Relaxed point defects in K2SnP2 (Ibam)

Each is one defect in a periodic cell, named by the atoms that it adds and removes. Nearby atoms may have rearranged, and its site needn't be the most stable one. Unless it was free, the lattice is the bulk crystal's, which may come from another functional.

One interstitial B atom (BK48P48Sn24, charge -1), relaxed in r2SCAN+rVV10:
121
Lattice="10.6126 -6.5359 -10.0077 -10.6126 -6.5359 -10.0077 7.075 13.0719 -6.6718" pbc="T T T"
Sn 7.076 0.025 -25.001
K 9.525 1.917 -23.365
K 4.616 -1.856 -23.335
P 5.761 1.376 -23.308
Sn 3.508 -6.483 -21.676
Sn 7.1 -0.001 -21.665
K 1.115 -8.458 -20.049
P 2.175 -5.143 -19.987
K 5.937 -4.606 -20.016
K 2.452 -1.89 -20.021
P 5.747 -1.347 -20
P 8.446 1.343 -19.993
P 1.353 1.396 -20.018
K 4.621 1.895 -20.005
K 11.71 1.923 -20.001
Sn 3.504 -6.519 -18.332
Sn 0.025 0.046 -18.345
Sn 7.088 0.001 -18.336
K -1.036 -8.47 -16.69
P 2.212 -7.901 -16.656
P -2.132 -5.229 -16.679
P 4.817 -5.14 -16.661
K 1.104 -4.591 -16.66
K 8.113 -4.643 -16.684
K -2.314 -1.889 -16.659
K 4.614 -1.883 -16.659
P 8.388 -1.379 -16.666
P 1.339 -1.336 -16.683
P -1.266 1.428 -16.674
P 5.759 1.376 -16.674
P 12.864 1.444 -16.686
K 2.468 1.933 -16.665
K 9.529 1.943 -16.67
K 6.002 4.619 -16.657
K -1.083 4.672 -16.696
K 13.063 4.69 -16.652
P 2.209 5.165 -16.698
P 9.274 5.196 -16.64
P 16.314 5.234 -16.629
Sn -3.484 -6.596 -15.006
Sn 3.514 -6.52 -14.988
Sn 0.019 0.03 -14.998
Sn 7.08 0.011 -15.003
Sn 3.527 6.525 -15.019
Sn 10.6 6.586 -14.989
K -6.051 -8.413 -13.357
P -4.799 -5.187 -13.356
K 9.565 -1.943 -13.361
P -1.35 -1.365 -13.395
P 12.866 -1.31 -13.379
P 8.439 1.365 -13.356
P 2.161 7.864 -13.37
K 1.1 -8.471 -13.333
P -2.166 -7.946 -13.332
P 4.82 -7.891 -13.312
P 2.175 -5.165 -13.323
P 9.177 -5.186 -13.266
K -1.097 -4.618 -13.328
K 5.96 -4.6 -13.317
K -4.663 -1.885 -13.314
K 2.419 -1.918 -13.309
P 5.738 -1.338 -13.337
P -5.747 1.447 -13.284
P 1.332 1.352 -13.302
K -2.461 1.923 -13.315
K 4.609 1.908 -13.276
K 11.708 1.951 -13.344
K 1.088 4.599 -13.331
K 8.161 4.649 -13.322
P -2.196 5.183 -13.335
P 4.853 5.17 -13.344
P 11.93 5.207 -13.335
P 9.312 7.989 -13.321
K 5.985 8.458 -13.341
K 13.085 8.467 -13.333
Sn -3.505 -6.567 -11.684
Sn 3.508 -6.514 -11.651
Sn -0.05 -0.018 -11.666
Sn 7.12 -0.009 -11.682
Sn 3.525 6.556 -11.682
Sn 10.614 6.582 -11.666
K -6.007 -4.64 -10.078
P -1.473 1.303 -10.069
P 4.883 7.945 -10.061
P -9.276 -5.163 -9.994
P -2.195 -5.206 -10.009
P 4.839 -5.131 -10
K 1.056 -4.622 -9.984
K 8.132 -4.61 -9.997
K -2.542 -1.969 -10.009
K 4.554 -1.866 -9.997
P -5.82 -1.363 -10.005
P 1.229 -1.413 -10.015
P 8.457 -1.378 -10.032
P 5.812 1.351 -10.009
K 9.52 1.941 -9.997
K -1.055 4.561 -9.993
K 5.971 4.639 -10.023
P 2.253 5.201 -9.977
P 9.286 5.213 -9.998
K 8.15 8.474 -10.009
K 2.43 1.877 -9.894
Sn 7.125 -0.048 -8.352
Sn -0.184 -0.078 -8.327
Sn 3.602 6.611 -8.343
K -4.721 -1.954 -6.652
K 2.459 -1.711 -6.686
P 5.789 -1.382 -6.68
B 0.933 1.064 -6.676
P 2.351 2.09 -6.715
K 5.268 2.263 -6.655
K 1.046 4.858 -6.671
P 5.091 5.452 -6.668
K 6.081 8.587 -6.675
P -1.561 -1.458 -6.647
Sn -0.166 -0.061 -4.998
Sn 3.603 6.635 -5.005
K 2.447 1.91 -3.525
K -2.518 -1.912 -3.277
P 1.259 -1.371 -3.302
Sn -0.025 0.027 -1.653

One interstitial B atom (BK48P48Sn24, charge +2, atomic moments summing to 0.5 μB), relaxed in r2SCAN+rVV10:
121
Lattice="10.6126 -6.5359 -10.0077 -10.6126 -6.5359 -10.0077 7.075 13.0719 -6.6718" pbc="T T T"
Sn 7.073 -0.046 -25.016
K 4.625 -1.929 -23.373
P 5.739 1.331 -23.359
K 9.528 1.759 -23.356
Sn 3.518 -6.551 -21.754
Sn 7.051 -0.036 -21.685
K 0.972 -8.585 -20.262
K 6.056 -4.68 -20.213
K 2.486 -1.769 -20.024
P 5.743 -1.415 -20.014
P 8.399 1.326 -20.025
P 1.303 1.37 -20.027
K 4.614 1.91 -20.014
K 11.674 1.97 -20.024
P 2.39 -4.998 -19.551
Sn -0.031 -0.018 -18.375
Sn 7.06 -0.028 -18.361
Sn 3.636 -7.207 -18.338
B 3.506 -4.787 -18.184
P 4.811 -5.242 -16.977
P 9.364 5.169 -16.764
K -1.136 -8.483 -16.688
P -2.258 -5.164 -16.689
K 8.224 -4.613 -16.733
K -2.501 -1.909 -16.729
K 4.604 -1.859 -16.66
P 1.314 -1.391 -16.716
P 8.351 -1.381 -16.66
P -1.372 1.314 -16.702
P 5.718 1.368 -16.726
P 12.782 1.411 -16.689
K 2.433 1.872 -16.707
K 9.485 1.888 -16.711
K -1.075 4.565 -16.707
K 6.013 4.599 -16.655
K 13.1 4.65 -16.654
P 2.244 5.103 -16.681
P 16.371 5.167 -16.711
P 2.213 -8.081 -16.562
K 0.896 -4.609 -16.457
Sn -3.564 -6.547 -15.024
Sn 3.452 -6.533 -14.976
Sn -0.016 -0.038 -15.042
Sn 7.031 0.041 -15.028
Sn 3.555 6.483 -15.015
Sn 10.639 6.549 -15.044
K -4.594 -1.963 -13.516
K 11.605 1.977 -13.51
K -5.999 -8.461 -13.359
P -2.207 -7.916 -13.384
P 4.985 -7.74 -13.441
P 2.162 -5.151 -13.379
K 9.434 -1.877 -13.434
P -1.345 -1.39 -13.368
P 5.704 -1.313 -13.353
P 12.705 -1.303 -13.367
P -5.736 1.342 -13.35
P 1.285 1.35 -13.372
P 8.363 1.41 -13.372
K -2.425 1.884 -13.428
K 4.561 1.931 -13.366
K 1.058 4.596 -13.364
P 11.961 5.202 -13.365
P 2.169 7.842 -13.388
P 9.288 7.899 -13.398
K 6.002 8.424 -13.358
P -4.87 -5.202 -13.327
P 9.358 -5.117 -13.33
K -1.169 -4.619 -13.279
K 2.439 -1.876 -13.324
K 8.139 4.651 -13.321
P -2.249 5.106 -13.335
P 4.874 5.166 -13.307
K 13.078 8.459 -13.317
K 1.02 -8.507 -13.214
K 6.115 -4.531 -13.171
Sn -3.527 -6.594 -11.682
Sn 3.584 -6.471 -11.702
Sn -0.027 -0.016 -11.698
Sn 7.053 0.048 -11.69
Sn 3.5 6.536 -11.685
Sn 10.602 6.555 -11.704
P -5.745 -1.563 -10.197
P 9.257 5.183 -10.064
P -9.243 -5.211 -9.961
P -2.184 -5.237 -10.012
P 4.888 -5.124 -10.034
K -5.995 -4.789 -10.018
K 1.074 -4.623 -9.972
K -2.424 -1.975 -10
K 4.588 -1.867 -10.008
P 1.312 -1.378 -10.034
P 8.421 -1.313 -10.043
P -1.35 1.331 -10.018
P 5.735 1.391 -10.006
K 2.429 1.932 -10.03
K -1.101 4.591 -10.039
K 5.964 4.645 -10.045
P 2.162 5.198 -10.004
P 4.81 7.93 -10.016
K 8.139 8.465 -10.031
K 8.198 -4.61 -9.943
K 9.48 1.97 -9.942
Sn 0.003 -0.014 -8.357
Sn 7.054 -0.001 -8.356
Sn 3.49 6.56 -8.352
K 2.451 -1.91 -6.678
P -1.306 -1.359 -6.654
P 5.733 -1.376 -6.697
P 1.314 1.386 -6.706
K 4.59 1.896 -6.72
K 1.035 4.632 -6.725
P 4.793 5.181 -6.656
K 5.987 8.445 -6.724
K -4.428 -2.105 -6.38
Sn 0.029 0.028 -5.006
Sn 3.476 6.578 -5.029
K 2.464 1.948 -3.368
K -2.337 -1.891 -3.251
P 1.352 -1.344 -3.345
Sn 0.046 0.019 -1.662

One interstitial Cl atom (ClK20P20Sn10, charge +1), relaxed in r2SCAN+rVV10:
51
Lattice="3.5375 -6.5359 10.0077 3.5375 6.5359 10.0077 -10.6126 -6.5359 3.3359" pbc="T T T"
Sn 0.012 -0.154 1.881
K -5.786 -4.545 3.411
K -2.491 -1.944 3.549
Cl -8.673 -5.314 3.969
Sn 0.034 0.067 5.098
P -4.779 -5.137 6.693
K -1.186 -4.509 6.743
K -4.64 -1.897 6.677
P -1.381 -1.252 6.69
P 1.409 1.352 6.75
P -9.241 -7.941 6.818
K -8.002 -4.622 6.91
Sn -3.49 -6.528 8.361
Sn 0.024 0.001 8.397
K -8.114 -8.381 9.935
P -4.812 -7.929 9.98
K -2.404 -1.909 10.043
P -5.703 -1.376 9.952
P -1.27 1.415 10.032
P -2.216 -5.154 10.059
K -5.91 -4.634 10.078
P 1.294 -1.408 10.059
K 2.476 1.817 10.055
P 2.409 5.085 10.113
K 0.967 -4.678 10.224
P -7.302 -10.9 11.412
Sn -3.531 -6.573 11.682
Sn 0.001 0.01 11.702
K -5.954 -8.643 13.31
P -4.917 -5.243 13.336
P 2.307 -5.124 13.328
K 2.461 -1.853 13.259
K 4.587 1.887 13.316
P -2.165 -7.873 13.367
K -1.086 -4.614 13.39
K -4.55 -1.988 13.38
P -1.309 -1.355 13.383
P 1.339 1.382 13.352
Sn -3.553 -6.542 15.001
Sn 0.054 -0.004 15.036
K 4.531 -2.021 16.433
P 5.488 1.205 16.605
P -4.858 -7.926 16.677
P -2.219 -5.138 16.651
K -2.38 -1.883 16.699
P 1.379 -1.351 16.697
K 1.06 -4.577 16.784
Sn -3.524 -6.526 18.289
K -0.953 -4.651 19.916
K 2.53 -1.874 20.014
Sn -3.632 -6.76 21.595

One interstitial Cl atom (ClK20P20Sn10, charge +3), relaxed in r2SCAN+rVV10:
51
Lattice="3.5375 -6.5359 10.0077 3.5375 6.5359 10.0077 -10.6126 -6.5359 3.3359" pbc="T T T"
Sn -0.219 -0.287 1.853
K -5.997 -4.704 3.428
K -2.658 -2.04 3.655
Sn 0.027 -0.117 5.067
P -9.324 -8.048 6.657
P -5.091 -5.412 6.735
K -8.279 -4.73 6.661
K -1.141 -4.747 6.659
P -1.263 -1.497 6.708
P 1.359 1.259 6.671
K -4.535 -2.17 6.934
Sn -3.634 -6.652 8.369
Sn 0.045 -0.09 8.382
P -2.304 -5.029 9.842
K -6.135 -4.562 9.818
P -1.244 1.363 9.978
K 2.42 1.899 9.967
P 2.153 5.181 9.981
K 0.948 -4.632 10.106
K -2.387 -1.863 10.104
P -5.677 -1.353 10.083
P 1.344 -1.405 10.092
K -8.157 -8.536 10.156
P -4.925 -7.747 10.393
P -3.631 -8.968 11.729
Sn -3.598 -5.951 11.711
Sn -0.008 0.006 11.712
P -2.288 -7.764 13.036
K 2.345 -1.955 13.342
K -4.664 -1.835 13.323
P -1.413 -1.393 13.306
P 2.209 -5.259 13.375
K 4.48 1.783 13.358
Cl -5.7 -11.762 13.522
P 1.245 1.306 13.481
K -6.118 -8.436 13.604
P -4.894 -5.016 13.58
K -0.999 -4.562 13.576
Sn -3.541 -6.62 15.035
Sn -0.119 -0.124 15.06
K 4.406 -2.076 16.428
K -2.536 -2.166 16.528
P 5.711 1.296 16.622
P -4.852 -7.992 16.719
P -2.018 -5.42 16.654
P 1.188 -1.515 16.734
K 1.183 -4.755 16.789
Sn -3.477 -6.606 18.307
K -0.996 -4.696 19.864
K 2.484 -1.898 19.894
Sn -3.77 -6.749 21.496

One interstitial Cl atom (ClK20P20Sn10, atomic moments summing to 0.5 μB), relaxed in r2SCAN+rVV10:
51
Lattice="3.5375 -6.5359 10.0077 3.5375 6.5359 10.0077 -10.6126 -6.5359 3.3359" pbc="T T T"
Sn -0.073 0.068 1.78
K -5.425 -4.378 3.362
Cl -8.211 -5.056 3.466
K -2.382 -1.942 3.463
Sn 0.024 0.065 5.066
K -8.004 -4.688 6.578
P -9.307 -7.876 6.722
P -4.773 -5.166 6.676
K -4.627 -1.889 6.684
P -1.334 -1.311 6.706
P 1.447 1.297 6.731
K -1.226 -4.537 6.758
Sn -3.513 -6.547 8.371
Sn 0.071 -0.042 8.386
K -8.13 -8.434 9.869
P -4.792 -7.935 10.038
P -2.257 -5.112 10.022
K -5.932 -4.631 10.033
P -5.774 -1.387 10.04
P -1.236 1.364 10.032
K 2.52 1.816 10.023
K -2.452 -1.873 10.099
P 1.372 -1.417 10.061
P 2.2 5.038 10.172
K 0.895 -4.649 10.333
P -7.466 -10.961 11.42
Sn -3.512 -6.509 11.704
Sn 0.065 -0.024 11.698
K -5.887 -8.698 13.248
K 2.492 -1.923 13.254
K 4.63 1.933 13.325
P -2.095 -7.763 13.378
P -4.847 -5.138 13.366
P -1.288 -1.363 13.363
P 1.412 1.318 13.381
P 2.096 -5.153 13.497
K -1.137 -4.563 13.504
K -4.596 -1.759 13.458
Sn -3.552 -6.523 15.027
Sn 0.07 -0.061 15.04
K 4.494 -2.111 16.398
P 5.379 1.129 16.584
P -4.837 -7.968 16.661
P -2.255 -5.147 16.736
K -2.413 -1.9 16.739
P 1.331 -1.424 16.734
K 1.017 -4.665 16.847
Sn -3.559 -6.57 18.34
K 2.469 -1.9 19.972
K -0.952 -4.721 20.287
Sn -3.808 -6.83 21.667

One interstitial Cl atom (ClK20P20Sn10, charge +2, atomic moments summing to 0.5 μB), relaxed in r2SCAN+rVV10:
51
Lattice="3.5375 -6.5359 10.0077 3.5375 6.5359 10.0077 -10.6126 -6.5359 3.3359" pbc="T T T"
Sn -0.199 -0.217 1.855
K -5.982 -4.668 3.524
K -2.617 -2.043 3.593
Sn -0.02 -0.136 5.095
K -1.195 -4.737 6.617
P -9.39 -8.066 6.698
P -1.312 -1.502 6.749
P 1.339 1.23 6.706
P -5.064 -5.432 6.751
K -8.238 -4.726 6.922
K -4.599 -2.151 6.906
Sn -3.6 -6.683 8.359
Sn 0.041 -0.125 8.407
P -2.269 -5.053 9.82
K -6.123 -4.615 9.888
P 2.277 5.273 9.918
P -5.808 -1.414 9.973
P -1.242 1.351 9.984
K 2.397 1.938 9.99
K -8.193 -8.613 10.093
K 0.961 -4.651 10.072
K -2.48 -1.867 10.082
P 1.362 -1.416 10.12
P -4.894 -7.794 10.361
P -3.557 -9.01 11.662
Sn -3.569 -5.98 11.677
Sn -0.036 -0.023 11.72
P -2.276 -7.776 13.007
K -4.77 -1.769 13.263
P -1.473 -1.388 13.313
K 4.463 1.77 13.321
P 2.157 -5.271 13.433
K 2.4 -1.965 13.366
K -6.082 -8.517 13.54
P -4.884 -5.002 13.504
P 1.216 1.283 13.481
K -1.022 -4.546 13.572
Cl -5.477 -11.615 14.037
Sn -3.566 -6.625 14.986
Sn -0.126 -0.166 15.061
P 5.534 1.248 16.428
K -2.607 -2.157 16.521
P -4.879 -8.021 16.617
P -2.063 -5.412 16.603
K 4.568 -2.024 16.577
P 1.23 -1.535 16.719
K 1.174 -4.76 16.783
Sn -3.551 -6.624 18.25
K -0.971 -4.746 19.791
K 2.588 -1.888 19.883
Sn -3.617 -6.412 21.484

One interstitial Cl atom (ClK48P48Sn24, charge -1), relaxed in r2SCAN+rVV10:
121
Lattice="10.6126 -6.5359 -10.0077 -10.6126 -6.5359 -10.0077 7.075 13.0719 -6.6718" pbc="T T T"
Sn 7.096 0.038 -25.065
K 9.571 1.946 -23.379
K 4.657 -1.862 -23.34
P 5.796 1.343 -23.345
Sn 3.519 -6.534 -21.675
Sn 7.226 -0.01 -21.711
K 2.48 -1.937 -20.249
K 4.63 1.943 -20.189
P 6.083 -1.526 -20.115
P 1.01 1.528 -20.113
K 1.057 -8.425 -20.004
P 2.19 -5.195 -19.994
K 6.014 -4.698 -19.975
P 8.45 1.403 -20.012
K 11.712 1.938 -20.035
Sn -0.018 0.003 -18.35
Cl 3.545 -0.028 -18.359
Sn 3.538 -6.557 -18.343
Sn 7.093 0.002 -18.345
K -1.081 -8.463 -16.676
P 2.211 -7.909 -16.67
P -2.226 -5.178 -16.673
P 4.893 -5.201 -16.693
K 1.067 -4.692 -16.699
K 8.172 -4.611 -16.705
K -2.485 -1.923 -16.732
P 8.46 -1.377 -16.676
P -1.376 1.404 -16.684
P 12.844 1.401 -16.681
K 9.565 1.934 -16.725
K -1.081 4.642 -16.707
K 6.007 4.708 -16.72
K 13.06 4.655 -16.674
P 2.21 5.21 -16.691
P 9.296 5.182 -16.735
P 16.342 5.207 -16.696
P 1 -1.512 -16.576
P 6.057 1.527 -16.585
K 4.598 -1.943 -16.465
K 2.452 1.922 -16.504
Sn -3.545 -6.528 -15
Sn 3.551 -6.534 -15.018
Sn -0.158 -0.005 -14.977
Sn 7.211 0.025 -14.983
Sn 3.535 6.566 -15.018
Sn 10.583 6.555 -15.042
P -2.099 5.24 -13.469
P 4.884 -7.879 -13.351
P 9.251 -5.163 -13.365
P 2.23 -5.135 -13.373
K -1.079 -4.552 -13.412
K 2.427 -1.86 -13.363
P 12.833 -1.363 -13.353
K 4.642 1.894 -13.358
K 11.722 1.94 -13.357
K 8.141 4.562 -13.41
P 4.835 5.165 -13.354
P 11.903 5.211 -13.359
P 9.16 7.87 -13.439
K -6.022 -8.365 -13.301
K 1.095 -8.431 -13.325
P -2.187 -7.852 -13.332
P -4.873 -5.14 -13.348
K 5.996 -4.603 -13.334
K -4.661 -1.897 -13.336
K 9.551 -1.939 -13.318
P 5.782 -1.335 -13.345
P 1.281 1.339 -13.34
P -5.784 1.403 -13.32
K -2.477 2.012 -13.26
K 1.117 4.614 -13.347
P 2.229 7.93 -13.338
K 13.044 8.435 -13.323
K 5.956 8.469 -13.326
P -1.447 -1.304 -13.218
P 8.516 1.327 -13.238
Sn -3.532 -6.488 -11.678
Sn 3.546 -6.505 -11.698
Sn 3.539 6.548 -11.675
Sn 10.471 6.556 -11.708
Sn -0.016 0.018 -11.629
Sn 7.098 -0.012 -11.645
P -9.296 -5.114 -10.063
P 4.867 -5.152 -10.023
P -2.223 -5.119 -10.005
K -6.004 -4.61 -10.023
K 1.06 -4.615 -10.009
K 8.143 -4.623 -9.983
K -2.464 -1.874 -9.989
K 4.605 -1.906 -10.006
P -5.761 -1.379 -10.014
P 1.347 -1.358 -9.995
P 8.391 -1.393 -9.959
P 5.736 1.342 -9.984
K 2.458 1.917 -10.028
K 9.518 1.918 -9.986
K -1.042 4.632 -9.953
K 5.98 4.617 -10.018
P 2.23 5.179 -10.001
P 9.231 5.154 -10.011
P 4.857 7.928 -10.012
K 8.125 8.473 -9.967
P -1.294 1.395 -9.941
Sn 0.037 0.001 -8.314
Sn 7.061 -0.021 -8.315
Sn 3.546 6.559 -8.338
K -4.59 -1.898 -6.658
P -1.318 -1.356 -6.663
K 4.63 1.923 -6.685
K 1.104 4.626 -6.665
P 4.858 5.187 -6.668
K 2.452 -1.954 -6.625
P 5.735 -1.379 -6.636
P 1.371 1.359 -6.649
K 5.984 8.484 -6.639
Sn -0.002 0.018 -5.005
Sn 3.538 6.56 -5.001
K -2.461 -1.89 -3.329
P 1.315 -1.339 -3.336
K 2.454 1.919 -3.35
Sn -0.02 0.03 -1.686

One interstitial Ag atom (AgK20P20Sn10, charge +1), relaxed in r2SCAN+rVV10:
51
Lattice="3.5375 -6.5359 10.0077 3.5375 6.5359 10.0077 -10.6126 -6.5359 3.3359" pbc="T T T"
Sn -0.08 0.041 1.675
K -6.034 -4.506 3.295
K -2.277 -2.224 3.556
Sn -0.112 -0.006 4.987
P 1.22 1.416 6.598
P -9.326 -7.846 6.651
K -8.054 -4.709 6.69
K -1.026 -4.681 6.658
K -4.55 -1.907 6.719
P -1.283 -1.436 6.709
P -4.723 -5.131 6.77
Sn 0.001 0.017 8.339
Sn -3.386 -6.556 8.372
K 1.266 -4.262 9.777
K -8.163 -8.402 9.951
K -6.062 -4.717 10.004
K -2.495 -2.025 10.041
P 1.502 -1.142 9.994
P -1.494 1.172 10.018
P -4.779 -7.853 10.052
P -1.882 -5.302 10.073
P -5.867 -1.453 10.123
K 2.543 2.03 10.068
P 1.942 5.303 10.101
Ag 0.013 -6.515 11.648
Sn -3.413 -6.494 11.69
Sn 0.019 0.021 11.682
P -5.873 -11.663 13.327
P -1.906 -7.766 13.277
P 1.925 -5.299 13.293
K 2.534 -2.015 13.332
K -4.649 -1.803 13.341
K -5.913 -8.345 13.36
P -4.698 -5.122 13.375
P -1.45 -1.154 13.374
P 1.512 1.191 13.35
K -1.206 -4.28 13.607
Sn -3.359 -6.529 15.014
Sn 0.038 0.015 15.033
P -4.713 -7.988 16.585
P 5.741 1.365 16.601
K 1.058 -4.688 16.727
K -5.848 -4.633 16.663
K 4.585 -1.9 16.65
P 1.323 -1.445 16.655
P -2.171 -5.172 16.781
K -2.413 -1.871 16.751
Sn -3.521 -6.623 18.359
K 2.308 -2.249 19.808
K -1.203 -4.637 20.057
Sn -3.685 -6.531 21.7

One interstitial Ag atom (AgK20P20Sn10, charge +3), relaxed in r2SCAN+rVV10:
51
Lattice="3.5375 -6.5359 10.0077 3.5375 6.5359 10.0077 -10.6126 -6.5359 3.3359" pbc="T T T"
Sn -0.106 0.068 1.661
K -6.131 -4.435 3.205
K -2.371 -2.374 3.61
Sn -0.182 -0.191 4.979
P 1.087 1.37 6.473
P -9.382 -7.891 6.564
K -1.082 -4.801 6.623
K -8.02 -4.77 6.688
P -1.277 -1.583 6.747
P -4.699 -5.167 6.842
K -4.56 -1.932 6.796
Sn -0.041 -0.008 8.317
Sn -3.429 -6.712 8.353
K 1.16 -4.126 9.664
K -8.177 -8.452 9.975
K -6.212 -4.759 9.986
P 1.531 -1.038 9.977
P -1.581 1.09 9.986
P -4.838 -7.88 10.105
P -1.814 -5.495 10.071
K -2.563 -2.097 10.092
P -6.01 -1.488 10.196
K 2.515 2.124 10.159
Sn -3.51 -6.454 11.681
Ag -0.038 -6.506 11.668
Sn -0.026 0.028 11.668
P -1.835 -7.594 13.206
P -5.996 -11.585 13.315
P 1.734 -5.509 13.277
K 2.515 -2.1 13.263
K -4.708 -1.744 13.296
K -5.96 -8.283 13.387
P -4.692 -5.048 13.381
P -1.576 -1.049 13.357
P 1.526 1.088 13.356
K -1.232 -4.134 13.687
Sn -3.34 -6.452 15.023
Sn -0.012 -0.015 15.024
P -4.657 -8.041 16.487
P 5.647 1.347 16.518
K 4.489 -1.932 16.598
P 1.215 -1.579 16.607
K 1.021 -4.801 16.721
K -5.886 -4.655 16.673
K -2.497 -1.916 16.702
P -2.178 -5.19 16.838
Sn -3.575 -6.677 18.345
K 2.261 -2.366 19.765
K -1.249 -4.658 20.011
P 5.295 -1.056 20.136
Sn -3.799 -6.444 21.667

One interstitial Ag atom (AgK20P20Sn10, charge -1), relaxed in r2SCAN+rVV10:
51
Lattice="3.5375 -6.5359 10.0077 3.5375 6.5359 10.0077 -10.6126 -6.5359 3.3359" pbc="T T T"
Sn -0.203 0.011 1.659
K -6.126 -4.509 3.274
K -2.286 -2.153 3.548
Sn -0.027 0.087 4.973
P -9.348 -7.9 6.567
P -4.907 -5.139 6.632
K -8.144 -4.73 6.606
K -1.099 -4.731 6.709
K -4.542 -1.917 6.708
P -1.219 -1.443 6.713
P 1.43 1.38 6.758
Sn -3.538 -6.55 8.336
Sn 0.036 0.019 8.336
K 1.219 -4.398 9.724
K -8.209 -8.455 9.966
P -1.85 -5.36 10.015
K -5.983 -4.683 10.017
P -5.747 -1.407 10.025
P 1.403 -1.248 10.047
P -1.45 1.269 9.969
K 2.543 1.945 10.03
P 2.065 5.171 9.955
P -4.882 -7.917 10.078
K -2.377 -2.063 10.065
Sn -3.411 -6.534 11.646
Sn -0.025 0.062 11.665
Ag -0.241 -6.253 11.907
P 1.72 -5.332 13.234
K 2.395 -2.066 13.247
P -5.938 -11.651 13.326
K -5.975 -8.351 13.278
P -1.986 -7.835 13.325
P -4.702 -5.123 13.338
P -1.553 -1.102 13.299
K 4.711 1.896 13.33
K -4.736 -1.829 13.393
P 1.459 1.221 13.353
K -1.287 -4.145 13.827
Sn -3.438 -6.565 14.988
Sn -0.059 0.023 14.989
P -4.81 -7.985 16.584
K 4.527 -1.946 16.626
P 1.172 -1.497 16.582
P 5.709 1.301 16.604
P -2.239 -5.174 16.743
K 1.055 -4.765 16.658
K -2.515 -1.855 16.748
Sn -3.552 -6.637 18.332
K 2.383 -2.11 19.785
K -1.178 -4.641 20.006
Sn -3.615 -6.587 21.662

One interstitial Ag atom (AgK20P20Sn10, atomic moments summing to 0.5 μB), relaxed in r2SCAN+rVV10:
51
Lattice="3.5375 -6.5359 10.0077 3.5375 6.5359 10.0077 -10.6126 -6.5359 3.3359" pbc="T T T"
Sn -0.163 0.015 1.631
K -6.117 -4.493 3.272
K -2.3 -2.212 3.51
Sn -0.104 -0.004 4.962
P -9.363 -7.877 6.592
K -8.117 -4.728 6.632
P 1.28 1.378 6.621
P -4.826 -5.137 6.707
K -1.091 -4.724 6.683
K -4.566 -1.908 6.71
P -1.275 -1.458 6.7
Sn -0.003 0.008 8.321
Sn -3.478 -6.577 8.354
K 1.222 -4.398 9.734
K -8.212 -8.454 9.956
K -6.037 -4.687 9.977
P -5.762 -1.41 10.025
P 1.396 -1.237 10.012
P -1.458 1.26 9.97
K 2.524 1.941 10.019
P 2.07 5.18 9.962
P -4.873 -7.887 10.064
P -1.86 -5.361 10.058
K -2.41 -2.063 10.061
Sn -3.438 -6.523 11.665
Sn -0.029 0.051 11.663
Ag -0.188 -6.297 11.957
P -5.918 -11.648 13.316
K -5.981 -8.354 13.306
P -1.974 -7.808 13.313
P 1.819 -5.321 13.259
P -4.736 -5.132 13.348
K 2.439 -2.041 13.265
P -1.555 -1.085 13.322
P 1.474 1.191 13.345
K -4.734 -1.839 13.361
K -1.299 -4.144 13.791
Sn -3.431 -6.548 14.994
Sn -0.039 0.02 15.005
P -4.784 -7.99 16.58
K 4.536 -1.923 16.621
P 1.214 -1.492 16.599
P 5.709 1.313 16.598
P -2.24 -5.157 16.742
K 1.036 -4.735 16.707
K -5.896 -4.642 16.657
K -2.499 -1.844 16.767
Sn -3.549 -6.625 18.329
K 2.4 -2.124 19.824
K -1.18 -4.632 20.004
Sn -3.617 -6.573 21.65

One interstitial Ag atom (AgK20P20Sn10, charge +2, atomic moments summing to 0.5 μB), relaxed in r2SCAN+rVV10:
51
Lattice="3.5375 -6.5359 10.0077 3.5375 6.5359 10.0077 -10.6126 -6.5359 3.3359" pbc="T T T"
Sn -0.126 0.054 1.659
K -6.113 -4.467 3.248
K -2.327 -2.305 3.555
Sn -0.168 -0.11 4.977
P 1.14 1.375 6.531
P -9.39 -7.885 6.59
K -1.09 -4.762 6.617
K -8.068 -4.76 6.695
K -4.564 -1.936 6.733
P -1.287 -1.53 6.723
P -4.753 -5.165 6.8
Sn -0.033 -0.01 8.325
Sn -3.442 -6.641 8.359
K 1.178 -4.195 9.698
K -8.195 -8.446 9.954
K -6.16 -4.751 9.985
P 1.499 -1.094 9.992
P -1.552 1.13 9.99
P -4.833 -7.878 10.083
P -1.877 -5.401 10.062
K -2.554 -2.065 10.065
K 2.507 2.078 10.106
P -5.961 -1.485 10.161
Sn -3.484 -6.478 11.684
Ag -0.035 -6.501 11.67
Sn -0.032 0.019 11.672
P -1.883 -7.684 13.235
P -5.975 -11.622 13.31
P 1.803 -5.406 13.287
K 2.497 -2.066 13.288
K -4.717 -1.778 13.316
K -5.963 -8.314 13.368
P -4.711 -5.09 13.381
P -1.559 -1.103 13.351
P 1.486 1.131 13.356
K -1.251 -4.205 13.654
Sn -3.369 -6.505 15.016
Sn -0.029 -0.014 15.021
P -4.709 -8.036 16.525
P 5.657 1.33 16.543
K 4.501 -1.935 16.63
P 1.225 -1.527 16.627
K 1.028 -4.758 16.729
K -5.889 -4.669 16.666
K -2.487 -1.913 16.723
P -2.188 -5.207 16.81
Sn -3.571 -6.678 18.346
K 2.249 -2.304 19.801
K -1.247 -4.666 20.024
P 5.349 -1.145 20.114
Sn -3.773 -6.497 21.675
